Relaxed surfaces of Ti4N5 (I4/m)

Miller indices refer to the conventional cell with roughly a = 6.6 Å, c = 4.1 Å. A slab's termination, or an adsorbate's site, needn't be the most stable one. Unless it was free, the lattice is the bulk crystal's, which may come from another functional.

A (001) slab (25 N and 20 Ti atoms), relaxed in PBEsol:
45
Lattice="6.5983 0 0 0 6.5983 0 0 0 22.9376" pbc="T T F"
N 3.299 3.299 7.16
N 2.11 0.701 7.389
N 5.897 2.11 7.389
N 0.701 4.488 7.389
N 4.488 5.897 7.389
Ti 3.995 1.343 7.455
Ti 1.343 2.603 7.455
Ti 5.256 3.995 7.455
Ti 2.603 5.256 7.455
Ti 1.905 0.667 9.428
N 4.001 1.268 9.38
Ti 5.931 1.905 9.428
N 1.268 2.597 9.38
N 5.33 4.001 9.38
Ti 0.667 4.693 9.428
N 2.597 5.33 9.38
Ti 4.693 5.931 9.428
N 0 0 9.451
N 2.067 0.696 11.469
Ti 3.982 1.387 11.469
N 5.903 2.067 11.469
Ti 1.387 2.616 11.469
N 3.299 3.299 11.469
Ti 5.211 3.982 11.469
N 0.696 4.531 11.469
Ti 2.616 5.211 11.469
N 4.531 5.903 11.469
N 0 0 13.486
Ti 1.905 0.667 13.509
Ti 5.931 1.905 13.509
Ti 0.667 4.693 13.509
Ti 4.693 5.931 13.509
N 4.001 1.268 13.558
N 1.268 2.597 13.558
N 5.33 4.001 13.558
N 2.597 5.33 13.558
N 2.11 0.701 15.549
Ti 3.995 1.343 15.483
N 5.897 2.11 15.549
Ti 1.343 2.603 15.483
Ti 5.256 3.995 15.483
N 0.701 4.488 15.549
Ti 2.603 5.256 15.483
N 4.488 5.897 15.549
N 3.299 3.299 15.777

A (130) slab (25 N and 20 Ti atoms), relaxed in PBEsol:
45
Lattice="4.1188 0 0 2.0594 10.4329 0 0 0 23.2277" pbc="T T F"
N 2.059 10.404 7.202
N 4.119 4.001 7.41
Ti 2.059 4.357 7.433
N 2.059 2.025 7.45
N 2.059 6.256 7.529
Ti 2.059 8.279 7.531
N 4.119 8.454 7.515
Ti 4.119 2.032 7.563
Ti 4.119 10.412 7.586
N 2.059 4.19 9.351
N 2.059 0.005 9.512
Ti 2.059 2.055 9.547
N 4.119 2.158 9.502
Ti 2.059 6.226 9.503
N 2.059 8.268 9.454
Ti 4.119 8.306 9.5
Ti 4.119 4.251 9.568
N 4.119 6.259 9.653
Ti 4.119 2.154 11.529
N 4.119 8.372 11.541
Ti 4.119 10.388 11.502
N 2.059 1.987 11.569
N 4.119 4.173 11.614
Ti 4.119 6.192 11.699
N 2.059 6.359 11.659
Ti 2.059 8.391 11.725
N 2.059 10.407 11.687
N 4.119 2.087 13.575
Ti 4.119 0.04 13.728
Ti 2.059 2.12 13.724
Ti 4.119 4.095 13.66
N 4.119 6.188 13.726
Ti 2.059 6.291 13.681
N 2.059 8.341 13.716
N 2.059 0.078 13.774
N 2.059 4.156 13.876
Ti 2.059 8.367 15.642
Ti 2.059 0.067 15.696
N 2.059 2.09 15.699
Ti 4.119 6.315 15.665
N 2.059 10.325 15.713
Ti 2.059 3.99 15.795
N 4.119 4.345 15.818
N 2.059 6.321 15.778
N 4.119 8.375 16.026

A (100) slab (40 N and 32 Ti atoms), relaxed in PBEsol:
72
Lattice="6.5983 0 0 0 8.2376 0 0 0 27.8966" pbc="T T F"
N 0.289 2.059 7.314
Ti 1.974 2.059 7.978
N 2.147 4.191 8.079
N 2.147 8.166 8.079
Ti 2.265 6.178 8.176
N 4.034 2.059 8.429
N 4.058 6.178 8.555
Ti 3.934 0.118 8.883
Ti 6.003 2.059 8.878
Ti 3.934 4.001 8.883
N 5.889 4.128 9.349
N 5.889 8.229 9.349
Ti 5.78 6.178 9.507
N 1.232 2.059 9.807
N 1.223 6.178 9.827
Ti 1.305 0.009 9.911
Ti 1.305 4.11 9.911
N 3.299 0.067 10.651
N 3.299 4.052 10.651
N 5.348 6.178 11.333
Ti 5.251 0.081 11.389
N 5.366 2.059 11.406
Ti 5.251 4.038 11.389
N 0.701 0.011 11.86
N 0.701 4.108 11.86
Ti 0.665 2.059 12.094
Ti 0.689 6.178 12.09
Ti 2.6 0.019 12.578
Ti 2.6 4.1 12.578
N 2.606 2.059 12.71
N 2.61 6.178 12.659
Ti 4.642 6.178 13.237
N 4.543 0.004 13.254
Ti 4.63 2.059 13.286
N 4.543 4.115 13.254
N 6.593 6.178 13.923
N 0.006 2.059 13.973
N 2.055 4.123 14.642
Ti 1.968 6.178 14.611
N 2.055 8.233 14.642
Ti 1.956 2.059 14.66
N 3.988 2.059 15.237
N 3.992 6.178 15.186
Ti 3.998 4.137 15.319
Ti 3.998 8.219 15.319
Ti 5.909 2.059 15.807
Ti 5.933 6.178 15.803
N 5.898 4.13 16.037
N 5.898 8.227 16.037
Ti 1.347 4.2 16.508
N 1.232 6.178 16.49
Ti 1.347 8.157 16.508
N 1.25 2.059 16.564
N 3.299 4.186 17.245
N 3.299 8.17 17.245
Ti 5.294 4.127 17.985
Ti 5.294 8.229 17.985
N 5.375 2.059 18.07
N 5.366 6.178 18.089
Ti 0.818 2.059 18.39
N 0.71 0.009 18.548
N 0.71 4.11 18.548
Ti 2.665 4.236 19.014
Ti 0.595 6.178 19.019
Ti 2.665 8.12 19.014
N 2.541 2.059 19.342
N 2.564 6.178 19.467
Ti 4.334 2.059 19.72
N 4.452 0.072 19.818
N 4.452 4.047 19.818
Ti 4.624 6.178 19.919
N 6.31 6.178 20.582
